Relaxed crystal structures

MgCdSi2P4 (I-4), relaxed in r2SCAN+rVV10:
{"group": "I-4", "cell": {"a": 5.691, "c": 10.316}, "sites": [["Mg", "2a", 0, 0, 0], ["Cd", "2c", 0, 0.5, 0.25], ["Si", "2b", 0, 0, 0.5], ["Si", "2d", 0, 0.5, 0.75], ["P", "8g", 0.206, 0.253, 0.6232]]}

CaCdSi2P4 (I-4), relaxed in r2SCAN+rVV10:
{"group": "I-4", "cell": {"a": 6.232, "c": 8.856}, "sites": [["Ca", "2a", 0, 0, 0], ["Cd", "2c", 0, 0.5, 0.25], ["Si", "2b", 0, 0, 0.5], ["Si", "2d", 0, 0.5, 0.75], ["P", "8g", 0.1854, 0.2395, 0.6316]]}

CaCdSi2P4 (C2), relaxed in r2SCAN+rVV10:
{"group": "I2", "cell": {"a": 6.237, "b": 8.756, "c": 6.243, "beta": 95.81}, "sites": [["Ca", "2a", 0, 0.973, 0], ["Cd", "2b", 0.5, 0.2714, 0], ["Si", "2a", 0, 0.5311, 0], ["Si", "2b", 0.5, 0.7757, 0], ["P", "4c", 0.2518, 0.6666, 0.1922], ["P", "4c", 0.816, 0.4119, 0.2366]]}
